Relaxed surfaces of Ca3Al2Si3O12 (Ia-3d)

Miller indices refer to the conventional cell with roughly a = 11.8 Å. A slab's termination, or an adsorbate's site, needn't be the most stable one. Unless it was free, the lattice is the bulk crystal's, which may come from another functional.

A (100) slab (16 Al, 24 Ca, 96 O and 24 Si atoms), relaxed in r2SCAN with the first 68 atoms held:
160
Lattice="11.8456 0 0 0 11.8456 0 0 0 26.8656" pbc="T T F"
O 10.055 0.453 11.418
O 1.791 5.469 11.418
O 7.714 6.376 11.418
O 4.132 11.392 11.418
O 0.534 1.791 11.499
O 11.311 4.132 11.499
O 5.389 7.714 11.499
O 6.457 10.055 11.499
Al 0 0 11.952
Al 5.923 0 11.952
Ca 2.961 1.481 11.952
Si 8.884 1.481 11.952
Si 2.961 4.442 11.952
Ca 8.884 4.442 11.952
Al 0 5.923 11.952
Al 5.923 5.923 11.952
Ca 2.961 7.403 11.952
Si 8.884 7.403 11.952
Si 2.961 10.365 11.952
Ca 8.884 10.365 11.952
O 5.389 1.791 12.405
O 6.457 4.132 12.405
O 0.534 7.714 12.405
O 11.311 10.055 12.405
O 7.714 0.453 12.486
O 4.132 5.469 12.486
O 10.055 6.376 12.486
O 1.791 11.392 12.486
O 9.418 2.508 13.123
O 2.427 3.415 13.123
O 8.35 8.431 13.123
O 3.496 9.338 13.123
Ca 0 2.961 13.433
Si 5.923 2.961 13.433
Si 0 8.884 13.433
Ca 5.923 8.884 13.433
O 11.392 0.534 13.743
O 0.453 5.389 13.743
O 6.376 6.457 13.743
O 5.469 11.311 13.743
O 3.415 1.171 14.379
O 8.431 4.752 14.379
O 2.508 7.093 14.379
O 9.338 10.675 14.379
O 7.093 2.427 14.46
O 4.752 3.496 14.46
O 10.675 8.35 14.46
O 1.171 9.418 14.46
Ca 1.481 0 14.913
Si 4.442 0 14.913
Ca 7.403 0 14.913
Si 10.365 0 14.913
Al 2.961 2.961 14.913
Al 8.884 2.961 14.913
Si 1.481 5.923 14.913
Ca 4.442 5.923 14.913
Si 7.403 5.923 14.913
Ca 10.365 5.923 14.913
Al 2.961 8.884 14.913
Al 8.884 8.884 14.913
O 9.338 1.171 15.448
O 1.171 2.427 15.367
O 10.675 3.496 15.367
O 2.508 4.752 15.448
O 8.431 7.093 15.448
O 4.752 8.35 15.367
O 7.093 9.418 15.367
O 3.415 10.675 15.448
Ca 0 2.961 7.526
Si 0 8.884 7.465
O 5.305 6.371 7.722
O 6.54 11.397 7.722
O 0.545 0.716 7.841
O 11.301 5.207 7.841
O 1.215 8.367 8.442
O 10.631 9.402 8.442
O 8.548 1.206 8.547
O 3.298 4.717 8.547
O 9.339 7.099 8.479
O 2.507 10.67 8.479
O 4.478 2.239 8.574
O 7.367 3.684 8.574
Ca 7.25 5.982 8.74
Ca 4.595 11.787 8.74
Ca 10.428 0.036 8.947
Ca 1.418 5.887 8.947
Si 4.375 5.925 8.924
Si 7.47 11.844 8.924
Si 1.512 0.041 8.97
Si 10.334 5.882 8.97
Al 8.815 2.907 9.201
Al 3.031 3.015 9.201
Al 8.858 8.769 9.171
Al 2.987 8.999 9.171
O 10.67 2.483 9.397
O 1.175 3.44 9.397
O 3.321 7.157 9.4
O 8.524 10.612 9.4
O 7.133 8.337 9.47
O 4.712 9.432 9.47
O 2.507 1.198 9.57
O 9.339 4.724 9.57
O 6.446 0.499 10.142
O 5.399 5.424 10.142
O 11.392 6.459 10.136
O 0.454 11.309 10.136
Ca 5.923 2.961 10.225
Si 5.923 8.884 10.418
Si 0 2.961 10.469
Ca 0 8.884 10.466
O 9.493 8.438 10.833
O 2.353 9.331 10.833
O 8.317 2.517 10.86
O 3.528 3.406 10.86
O 5.473 0.566 16.015
O 6.372 5.357 16.015
O 0.492 6.503 16.027
O 11.354 11.265 16.027
Ca 5.923 2.961 16.333
Si 5.923 8.884 16.382
Si 0 2.961 16.46
Ca 0 8.884 16.664
O 2.489 8.375 16.767
O 9.357 9.394 16.767
O 3.717 2.462 17.002
O 8.129 3.461 17.002
O 11.36 1.712 17.387
O 0.486 4.21 17.387
O 4.177 6.259 17.396
O 6.373 7.707 17.449
O 5.473 10.061 17.449
O 7.669 11.509 17.396
Al 5.88 0.033 17.648
Al 5.966 5.89 17.648
Al 0.281 5.956 17.721
Al 11.564 11.813 17.721
Si 3.071 7.354 17.935
Si 8.775 10.414 17.935
O 10.9 7.086 18.011
Ca 8.827 7.506 17.993
Ca 3.019 10.262 17.993
O 0.946 10.682 18.011
Ca 9.076 1.659 18.069
Ca 2.77 4.264 18.069
O 6.405 1.669 18.235
O 5.44 4.254 18.235
O 4.253 0.211 18.48
Si 3.551 1.69 18.51
Si 8.294 4.232 18.51
O 7.593 5.712 18.48
O 1.855 6.369 18.452
O 9.991 11.4 18.452
O 2.06 1.982 18.894
O 9.786 3.941 18.894
Si 5.923 2.961 19.12
O 3.764 8.294 19.06
O 8.081 9.474 19.06
Ca 5.923 8.884 19.355
O 4.486 2.497 19.713
O 7.36 3.425 19.713

A (110) slab (16 Al, 24 Ca, 96 O and 24 Si atoms), relaxed in r2SCAN with the first 76 atoms held:
160
Lattice="10.2586 0 0 -3.4195 9.6719 0 0 0 31.7722" pbc="T T F"
O 1.246 0.553 11.755
O 0.464 9.119 11.755
O 7.826 3.913 12.396
O 4.142 5.759 12.396
O 0.106 2.898 12.644
O 5.235 2.997 12.587
O 6.733 6.675 12.587
O 1.604 6.774 12.644
Ca 9.404 0.604 12.745
Si -0.855 4.231 12.745
Si 2.565 5.44 12.745
Ca 2.565 9.067 12.745
O 7.303 1.436 13.285
O 2.697 2.275 13.342
O -0.987 7.397 13.342
O 4.666 8.236 13.285
Ca 2.565 0 13.792
Si 4.274 2.418 13.792
Ca 5.984 4.836 13.792
Si -2.565 7.254 13.792
O 4.666 0.883 14.242
O -2.956 8.789 14.242
O -0.629 4.726 14.299
O 2.339 4.946 14.299
Si 7.694 1.813 14.839
Ca 0.855 3.022 14.839
Ca 0.855 6.649 14.839
Si 4.274 7.858 14.839
O 9.271 1.352 14.94
O 2.697 8.32 14.94
O 4.5 3.517 14.998
O 7.468 6.155 14.998
O 7.468 3.407 15.188
O 4.5 6.265 15.188
O 1.604 1.059 15.829
O 0.106 8.613 15.829
Al 0 0 15.886
Al 5.129 0 15.886
O 6.733 1.059 15.943
Al -1.71 4.836 15.886
Al 3.42 4.836 15.886
O 5.235 8.613 15.943
O 2.339 3.407 16.584
O -0.629 6.265 16.584
O 4.142 1.352 16.832
O -0.629 3.517 16.775
O 2.339 6.155 16.775
O -2.432 8.32 16.832
Si 2.565 1.813 16.933
Ca 5.984 3.022 16.933
Ca 5.984 6.649 16.933
Si -0.855 7.858 16.933
O 9.795 0.883 17.53
O 4.5 4.726 17.473
O 7.468 4.946 17.473
O 2.173 8.789 17.53
Ca 7.694 0 17.98
Si -0.855 2.418 17.98
Ca 0.855 4.836 17.98
Si 2.565 7.254 17.98
O 7.826 2.275 18.43
O 4.142 7.397 18.43
O 2.173 1.436 18.487
O -0.464 8.236 18.487
Ca 4.274 0.604 19.027
Si 4.274 4.231 19.027
Si 7.694 5.44 19.027
Ca -2.565 9.067 19.027
O 5.235 2.898 19.128
O 6.733 6.774 19.128
O 0.106 2.997 19.186
O 1.604 6.675 19.186
O 2.697 3.913 19.376
O -0.987 5.759 19.376
O 6.375 0.553 20.017
O 5.593 9.119 20.017
O 0.388 3.799 7.48
O 7.383 4.035 7.46
O 5.337 7.077 7.658
Al -1.212 4.387 7.826
Ca 1.121 1.827 7.94
O 5.919 1.912 7.908
O 4.907 4.367 8.295
O 9.206 1.457 8.428
Si 6.266 3.402 8.404
O -1.057 6.019 8.369
Si 4.838 5.978 8.641
Ca -0.623 8.023 8.568
O 2.93 8.687 8.588
Ca 5.42 8.973 8.77
Al 5.683 0.577 8.905
O 3.19 6.061 9.041
O 3.951 0.245 9.123
O -2.411 9.402 9.066
O -1.316 3.844 9.575
Ca 0.835 4.89 9.567
Si 2.672 7.49 9.693
Si 9.324 2.304 9.794
O 1.112 7.192 10.042
O 0.696 2.494 10.1
O 6.426 3.405 10.067
O 5.523 6.129 10.148
Ca 7.777 5.567 10.458
Si 4.043 0.677 10.709
O 5.704 0.964 10.734
Ca 4.311 4.088 10.737
O -1.492 7.74 10.744
Si -2.498 9.033 10.655
O 3.232 2.045 10.798
O 8.383 1.629 10.925
O 3.621 7.937 10.909
O 6.205 8.64 10.967
O 2.163 4.32 11.612
Al 1.668 2.447 11.685
Al 6.907 2.445 11.668
O -0.44 5.406 11.665
Al 0.013 7.223 11.722
Al 5.147 7.238 11.72
Al 1.778 2.445 20.104
Al 6.798 2.447 20.087
O 4.689 5.406 20.108
Al 0.018 7.238 20.052
Al 5.142 7.223 20.05
O 7.292 4.32 20.16
O 3.253 1.629 20.847
O 1.075 8.64 20.805
O -1.508 7.937 20.863
O 0.575 0.964 21.038
O 8.361 2.045 20.974
Ca -0.818 4.088 21.035
O 3.637 7.74 21.029
Si 9.172 0.677 21.064
Si 2.631 9.033 21.117
Ca 2.648 5.567 21.314
O 0.394 6.129 21.624
O 5.825 2.494 21.672
O 1.297 3.405 21.706
O 6.241 7.192 21.73
Si 4.194 2.304 21.978
Si -2.457 7.49 22.079
O 3.814 3.844 22.197
Ca 5.964 4.89 22.206
O 9.081 0.245 22.65
O -1.939 6.061 22.731
O 2.718 9.402 22.706
Al 0.554 0.577 22.867
Ca 0.29 8.973 23.003
Si -0.292 5.978 23.131
Ca 4.506 8.023 23.204
O -2.2 8.687 23.184
O 4.076 1.457 23.344
Si 1.137 3.402 23.369
O 4.073 6.019 23.403
O -0.223 4.367 23.477
Ca 6.25 1.827 23.832
O 0.79 1.912 23.864
Al 3.917 4.387 23.946
O 0.208 7.077 24.115
O 5.518 3.799 24.292
O 2.254 4.035 24.312

A (100) slab (16 Al, 24 Ca, 96 O and 24 Si atoms), relaxed in r2SCAN with the first 68 atoms held:
160
Lattice="11.8456 0 0 0 11.8456 0 0 0 26.5555" pbc="T T F"
O 1.791 0.453 11.418
O 10.055 5.469 11.418
O 4.132 6.376 11.418
O 7.714 11.392 11.418
O 11.311 1.791 11.499
O 0.534 4.132 11.499
O 6.457 7.714 11.499
O 5.389 10.055 11.499
Al 0 0 11.952
Al 5.923 0 11.952
Si 2.961 1.481 11.952
Ca 8.884 1.481 11.952
Ca 2.961 4.442 11.952
Si 8.884 4.442 11.952
Al 0 5.923 11.952
Al 5.923 5.923 11.952
Si 2.961 7.403 11.952
Ca 8.884 7.403 11.952
Ca 2.961 10.365 11.952
Si 8.884 10.365 11.952
O 6.457 1.791 12.405
O 5.389 4.132 12.405
O 11.311 7.714 12.405
O 0.534 10.055 12.405
O 4.132 0.453 12.486
O 7.714 5.469 12.486
O 1.791 6.376 12.486
O 10.055 11.392 12.486
O 2.427 2.508 13.123
O 9.418 3.415 13.123
O 3.496 8.431 13.123
O 8.35 9.338 13.123
Ca 0 2.961 13.433
Si 5.923 2.961 13.433
Si 0 8.884 13.433
Ca 5.923 8.884 13.433
O 0.453 0.534 13.743
O 11.392 5.389 13.743
O 5.469 6.457 13.743
O 6.376 11.311 13.743
O 8.431 1.171 14.379
O 3.415 4.752 14.379
O 9.338 7.093 14.379
O 2.508 10.675 14.379
O 4.752 2.427 14.46
O 7.093 3.496 14.46
O 1.171 8.35 14.46
O 10.675 9.418 14.46
Si 1.481 0 14.913
Ca 4.442 0 14.913
Si 7.403 0 14.913
Ca 10.365 0 14.913
Al 2.961 2.961 14.913
Al 8.884 2.961 14.913
Ca 1.481 5.923 14.913
Si 4.442 5.923 14.913
Ca 7.403 5.923 14.913
Si 10.365 5.923 14.913
Al 2.961 8.884 14.913
Al 8.884 8.884 14.913
O 2.508 1.171 15.448
O 10.675 2.427 15.367
O 1.171 3.496 15.367
O 9.338 4.752 15.448
O 3.415 7.093 15.448
O 7.093 8.35 15.367
O 4.752 9.418 15.367
O 8.431 10.675 15.448
Si 5.923 2.961 7.419
Si 0 8.884 7.419
Ca 0 2.961 7.526
Ca 5.923 8.884 7.526
O 11.302 0.724 7.758
O 0.544 5.199 7.758
O 6.467 6.646 7.758
O 5.379 11.122 7.758
O 3.357 1.152 8.422
O 8.488 4.771 8.422
O 2.566 7.075 8.422
O 9.28 10.694 8.422
O 7.135 2.478 8.452
O 4.711 3.445 8.452
O 10.633 8.401 8.452
O 1.212 9.368 8.452
Si 10.312 0.08 8.879
Si 1.534 5.843 8.879
Si 7.457 6.002 8.879
Si 4.389 11.766 8.879
Ca 1.397 0.049 8.997
Ca 10.449 5.874 8.997
Ca 4.526 5.972 8.997
Ca 7.32 11.797 8.997
Al 3.057 2.844 9.156
Al 8.789 3.079 9.156
Al 2.866 8.767 9.156
Al 8.98 9.001 9.156
O 9.232 1.259 9.334
O 2.614 4.664 9.334
O 8.537 7.182 9.334
O 3.309 10.586 9.334
O 1.183 2.473 9.378
O 10.662 3.45 9.378
O 4.74 8.396 9.378
O 7.106 9.373 9.378
O 5.4 0.49 10.063
O 6.446 5.433 10.063
O 0.523 6.413 10.063
O 11.323 11.356 10.063
Si 0 2.961 10.49
Ca 5.923 2.961 10.525
Ca 0 8.884 10.525
Si 5.923 8.884 10.49
O 3.55 2.497 10.798
O 8.296 3.426 10.798
O 2.373 8.42 10.798
O 9.473 9.349 10.798
O 6.356 0.586 15.981
O 5.489 5.337 15.981
O 11.412 6.508 15.981
O 0.434 11.26 15.981
Si 0 2.961 16.46
Si 5.923 8.884 16.46
O 8.34 2.511 16.686
Ca 5.923 2.961 16.723
O 3.506 3.411 16.686
O 9.429 8.434 16.686
Ca 0 8.884 16.723
O 2.417 9.334 16.686
O 10.067 0.489 17.257
O 1.779 5.434 17.257
O 7.702 6.412 17.257
O 4.144 11.357 17.257
O 0.546 1.76 17.387
O 11.299 4.163 17.387
O 5.377 7.682 17.387
O 6.469 10.086 17.387
Al 0.056 0.041 17.667
Al 11.789 5.881 17.667
Al 5.866 5.964 17.667
Al 5.979 11.804 17.667
Si 8.846 1.441 17.866
Si 2.999 4.481 17.866
Si 8.922 7.364 17.866
Si 2.924 10.404 17.866
Ca 2.879 1.612 18.219
Ca 8.967 4.311 18.219
Ca 3.044 7.535 18.219
Ca 8.801 10.234 18.219
O 7.663 0.395 18.283
O 5.169 1.42 18.271
O 6.676 4.503 18.271
O 4.183 5.528 18.283
O 10.106 6.317 18.283
O 0.753 7.342 18.271
O 11.092 10.426 18.271
O 1.74 11.451 18.283
O 9.362 2.319 19.083
O 2.483 3.604 19.083
O 8.406 8.242 19.083
O 3.439 9.526 19.083
